Relaxed surfaces of SrTiAs2O8 (C2/m)

Miller indices refer to the conventional cell with roughly a = 8.4 Å, b = 5.5 Å, c = 7.5 Å, beta = 92.3°. A slab's termination, or an adsorbate's site, needn't be the most stable one. Unless it was free, the lattice is the bulk crystal's, which may come from another functional.

A (101) slab (8 As, 32 O, 4 Sr and 4 Ti atoms), relaxed in r2SCAN with the first 16 atoms held:
48
Lattice="5.4602 0 0 0 11.3859 0 0 0 25.8798" pbc="T T F"
As 2.73 5.777 11.147
Sr 2.73 2.019 11.603
Ti 0 7.712 11.603
As 2.73 9.647 12.058
O 1.345 8.795 12.569
O 4.116 8.795 12.569
O 2.73 5.81 12.83
O 2.73 11.124 12.798
O 0 6.491 13.049
O 0 1.178 13.082
O 1.385 3.507 13.311
O 4.075 3.507 13.311
As 0 2.655 13.822
Ti 2.73 4.59 14.277
Sr 0 10.283 14.277
As 0 6.525 14.732
O 0 2.688 7.969
O 0 7.285 7.952
O 1.362 9.77 7.977
O 4.098 9.77 7.977
As 0 8.847 8.459
Ti 2.73 10.71 8.888
Sr 0 4.935 9.118
As 0 1.689 9.291
O 1.427 0.711 9.429
O 4.034 0.711 9.429
O 0 8.924 10.174
O 2.73 4.324 10.335
O 2.73 9.665 10.367
O 0 2.687 10.648
O 1.338 6.606 10.643
O 4.122 6.606 10.643
O 1.392 5.696 15.237
O 4.068 5.696 15.237
O 2.73 9.614 15.231
O 0 2.637 15.513
O 0 7.977 15.545
O 2.73 3.377 15.706
O 1.303 0.204 16.451
O 4.157 0.204 16.451
As 2.73 10.612 16.588
Sr 2.73 7.366 16.762
Ti 0 1.592 16.992
As 2.73 3.455 17.421
O 1.368 2.532 17.903
O 4.092 2.532 17.903
O 2.73 5.016 17.928
O 2.73 9.614 17.911

A (11-2) slab (8 As, 32 O, 4 Sr and 4 Ti atoms), relaxed in r2SCAN with the first 20 atoms held:
48
Lattice="4.9352 0 0 -1.4592 11.5505 0 0 0 27.3202" pbc="T T F"
O 0.833 7.475 11.747
O 0.182 4.787 11.773
As -0.75 8.051 12.013
Sr 0 0 12.202
Ti 1.738 5.775 12.202
As 4.226 3.499 12.39
O 3.294 6.764 12.63
O 2.643 4.076 12.656
O -0.7 9.246 13.228
O 2.091 0.696 13.534
O -0.176 2.794 13.786
O 1.156 5.795 14.092
O 2.096 8.277 14.69
O 2.747 10.965 14.665
As 1.165 11.541 14.93
Sr 1.915 3.49 15.119
Ti 3.653 9.265 15.119
As 1.205 6.989 15.307
O 0.274 10.254 15.547
O -0.377 7.566 15.573
O 1.811 5.934 7.897
O 0.83 10.225 8.387
O 3.245 1.281 8.679
O 3.753 4.002 8.786
As 2.234 4.734 8.939
O 1.233 3.373 9.128
Ti 4.612 2.348 9.334
Sr 1.557 8.106 9.322
As 2.306 0 9.374
O 0.753 0.734 9.578
O 2.325 5.634 10.413
O 3.672 8.692 10.567
O 1.336 11.138 10.922
O 4.174 2.313 11.157
O 2.676 1.177 16.163
O 4.055 3.902 16.399
O 1.719 6.349 16.753
O 3.065 9.407 16.907
O 1.161 2.756 17.742
As -0.392 3.49 17.946
Ti 2.238 1.142 17.986
Sr 3.834 6.934 17.998
O 0.681 0.117 18.192
As 3.156 10.307 18.381
O 1.638 11.038 18.534
O 3.605 2.209 18.641
O -0.375 4.816 18.933
O 3.579 9.106 19.423

A (201) slab (12 As, 48 O, 6 Sr and 6 Ti atoms), relaxed in r2SCAN with the first 30 atoms held:
72
Lattice="9.1046 0 0 -3.2745 10.4178 0 0 0 25.9201" pbc="T T F"
O -0.43 2.726 11.206
Sr 3.371 3.921 11.207
O 7.173 5.116 11.208
O -2.068 7.935 11.206
Sr 1.734 9.13 11.207
O 5.535 10.325 11.208
O 6.457 0.577 12.374
O 5.626 3.221 12.374
O 4.82 5.786 12.374
O 3.989 8.43 12.374
As 0.094 2.891 12.797
As -1.543 8.1 12.797
O 3.861 1.214 12.873
O 2.224 6.422 12.873
O 1.652 3.381 13.047
Ti 6.49 4.902 12.96
O 0.015 8.59 13.047
Ti 4.853 10.111 12.96
As 5.419 1.703 13.123
As 3.782 6.912 13.123
O -0.114 1.374 13.546
O -0.944 4.017 13.546
O -1.751 6.583 13.546
O -2.582 9.226 13.546
Sr 2.142 0.673 14.713
O 5.943 1.868 14.714
O 5.807 4.687 14.712
Sr 0.504 5.882 14.713
O 4.306 7.077 14.714
O 4.17 9.896 14.712
O 1.501 6.108 7.486
O 3.683 1.172 7.645
Sr 5.994 1.881 8.418
O 8.564 1.344 8.811
O 7.764 3.854 8.805
O 6.782 6.463 8.841
O 6.048 9.09 8.813
As 1.489 6.26 9.092
As 3.15 0.972 9.191
O 5.226 4.174 9.431
O 3.421 10.013 9.412
Ti 0.254 3.014 9.548
Ti -1.527 8.093 9.491
O 1.925 2.111 9.647
As 6.682 4.955 9.586
O 0.142 7.298 9.613
O -0.571 9.797 9.621
As 5.059 10.227 9.57
O 1.116 4.623 9.779
O 2.7 6.78 10.09
O 4.419 1.355 10.224
O 1.094 3.24 15.696
O -0.462 8.233 15.83
O 1.123 10.389 16.141
O 3.588 2.483 16.273
O 2.809 5.215 16.299
O 2.096 7.715 16.307
As 4.661 10.058 16.334
Ti 5.259 1.581 16.372
As 6.284 4.785 16.35
Ti 3.765 6.92 16.429
O 0.287 0.421 16.489
O -1.183 5 16.508
As 2.363 3.622 16.729
As 0.749 8.753 16.828
O 6.853 0.74 17.115
O 6.054 3.25 17.109
O 5.295 5.922 17.107
O 4.561 8.549 17.079
Sr -0.481 2.714 17.502
O 1.83 3.423 18.276
O 0.737 8.905 18.435

A (001) slab (8 As, 32 O, 4 Sr and 4 Ti atoms), relaxed in r2SCAN with the first 18 atoms held:
48
Lattice="4.9352 0 0 1.1058 9.0973 0 0 0 30.2148" pbc="T T F"
O 0.406 1.345 12.842
O 1.938 3.653 12.842
O 3.426 5.893 12.842
O 4.959 8.202 12.842
As 5.291 3.041 13.008
As 3.377 7.589 13.008
O 4.758 3.395 14.531
O 2.843 7.943 14.531
Sr 4.582 0.235 15.107
Sr 2.667 4.783 15.107
O 2.491 1.623 15.684
O 5.511 6.172 15.684
As 1.958 1.977 17.207
As 4.978 6.526 17.207
O 0.375 1.365 17.373
O 1.908 3.673 17.373
O 3.396 5.914 17.373
O 4.929 8.222 17.373
Sr 1.123 8.96 8.063
O 0.917 6.483 8.155
O 2.749 1.023 8.316
As 5.322 6.335 9.724
As 2.31 1.692 9.807
O 2.299 3.366 9.896
O 3.793 5.666 9.927
O 0.699 1.141 9.982
O 5.189 8.011 10.108
O 1.341 5.666 10.931
O 3.193 1.155 11.125
Ti 2.883 4.638 11.29
Ti 4.742 0.114 11.483
O 4.405 3.619 11.697
O 2.491 8.189 11.704
O 2.843 1.399 18.518
O 0.928 5.926 18.511
Ti 2.507 4.904 18.732
Ti 4.366 0.38 18.925
O 4.056 3.863 19.09
O 2.078 8.449 19.284
O 3.166 6.104 20.106
O 1.615 3.877 20.233
O 4.95 1.652 20.319
O 4.561 8.45 20.288
As 4.939 3.326 20.408
As 3.033 7.78 20.491
O 4.5 3.995 21.899
O 2.502 7.633 22.06
Sr 2.297 5.155 22.152
